Relaxed structures: TiClF

Superlattices of TiClF and ZrClF were built with (0001) interfaces. Each has n planes of Ti and then n of Zr, and n was varied. Indices refer to the conventional cell of the ordered crystal (P63/mmc). Each stands free: its atoms and lattice relaxed, so the two kinds of layer share one in-plane lattice. The two pure crystals are given unstrained, in the same structure.

ZrClF (P63/mmc), unstable to distortion according to a learned potential, relaxed in LDA (GPAW):
{"group": "P6_3/mmc", "cell": {"a": 4.222, "c": 8.26}, "sites": [["Cl", "2d", "1/3", "2/3", 0.75], ["F", "2a", 0, 0, 0], ["Zr", "2b", 0, 0, 0.25]]}

ZrClF (P63/mmc), unstable to distortion according to a learned potential, relaxed in PBE (CP2K):
{"group": "P6_3/mmc", "cell": {"a": 4.35, "c": 8.517}, "sites": [["Cl", "2d", "1/3", "2/3", 0.75], ["F", "2a", 0, 0, 0], ["Zr", "2b", 0, 0, 0.25]]}
